Relaxed structures: Pd5AuSb

In Pd5AuSb, every Sb atom was replaced by P or Bi. Each began in the structure of Pd5AuSb, and the atoms and the lattice relaxed within its symmetry.

Pd5AuSb (P4/mmm), relaxed in MS-PBEl (VASP):
{"group": "P4/mmm", "cell": {"a": 3.991, "c": 7.386}, "sites": [["Au", "1c", 0.5, 0.5, 0], ["Pd", "1a", 0, 0, 0], ["Pd", "4i", 0, 0.5, 0.2692], ["Sb", "1b", 0, 0, 0.5]]}

Pd5AuSb (P4/mmm), relaxed in SCAN (VASP):
{"group": "P4/mmm", "cell": {"a": 3.988, "c": 7.398}, "sites": [["Au", "1c", 0.5, 0.5, 0], ["Pd", "1a", 0, 0, 0], ["Pd", "4i", 0, 0.5, 0.2694], ["Sb", "1b", 0, 0, 0.5]]}

Pd5AuSb (P4/mmm), relaxed in WC (SIESTA):
{"group": "P4/mmm", "cell": {"a": 3.964, "c": 7.516}, "sites": [["Au", "1c", 0.5, 0.5, 0], ["Pd", "1a", 0, 0, 0], ["Pd", "4i", 0, 0.5, 0.2647], ["Sb", "1b", 0, 0, 0.5]]}

Pd5AuP (P4/mmm), relaxed in PBEsol (VASP):
{"group": "P4/mmm", "cell": {"a": 3.904, "c": 6.866}, "sites": [["Au", "1c", 0.5, 0.5, 0], ["P", "1b", 0, 0, 0.5], ["Pd", "1a", 0, 0, 0], ["Pd", "4i", 0, 0.5, 0.2989]]}

Pd5AuP (P4/mmm), relaxed in MS-PBEl (VASP):
{"group": "P4/mmm", "cell": {"a": 3.909, "c": 6.916}, "sites": [["Au", "1c", 0.5, 0.5, 0], ["P", "1b", 0, 0, 0.5], ["Pd", "1a", 0, 0, 0], ["Pd", "4i", 0, 0.5, 0.3]]}

Pd5AuP (P4/mmm), relaxed in SCAN (VASP):
{"group": "P4/mmm", "cell": {"a": 3.911, "c": 6.911}, "sites": [["Au", "1c", 0.5, 0.5, 0], ["P", "1b", 0, 0, 0.5], ["Pd", "1a", 0, 0, 0], ["Pd", "4i", 0, 0.5, 0.3005]]}

Pd5AuP (P4/mmm), relaxed in WC (SIESTA):
{"group": "P4/mmm", "cell": {"a": 3.912, "c": 6.903}, "sites": [["Au", "1c", 0.5, 0.5, 0], ["P", "1b", 0, 0, 0.5], ["Pd", "1a", 0, 0, 0], ["Pd", "4i", 0, 0.5, 0.2987]]}

Pd5AuBi (P4/mmm), relaxed in PBEsol (VASP):
{"group": "P4/mmm", "cell": {"a": 3.923, "c": 7.838}, "sites": [["Au", "1c", 0.5, 0.5, 0], ["Bi", "1b", 0, 0, 0.5], ["Pd", "1a", 0, 0, 0], ["Pd", "4i", 0, 0.5, 0.2541]]}

Pd5AuBi (P4/mmm), relaxed in MS-PBEl (VASP):
{"group": "P4/mmm", "cell": {"a": 3.927, "c": 7.912}, "sites": [["Au", "1c", 0.5, 0.5, 0], ["Bi", "1b", 0, 0, 0.5], ["Pd", "1a", 0, 0, 0], ["Pd", "4i", 0, 0.5, 0.2546]]}

Pd5AuBi (P4/mmm), relaxed in SCAN (VASP):
{"group": "P4/mmm", "cell": {"a": 3.951, "c": 7.825}, "sites": [["Au", "1c", 0.5, 0.5, 0], ["Bi", "1b", 0, 0, 0.5], ["Pd", "1a", 0, 0, 0], ["Pd", "4i", 0, 0.5, 0.2553]]}

Pd5AuBi (P4/mmm), relaxed in WC (SIESTA):
{"group": "P4/mmm", "cell": {"a": 3.895, "c": 8.071}, "sites": [["Au", "1c", 0.5, 0.5, 0], ["Bi", "1b", 0, 0, 0.5], ["Pd", "1a", 0, 0, 0], ["Pd", "4i", 0, 0.5, 0.251]]}
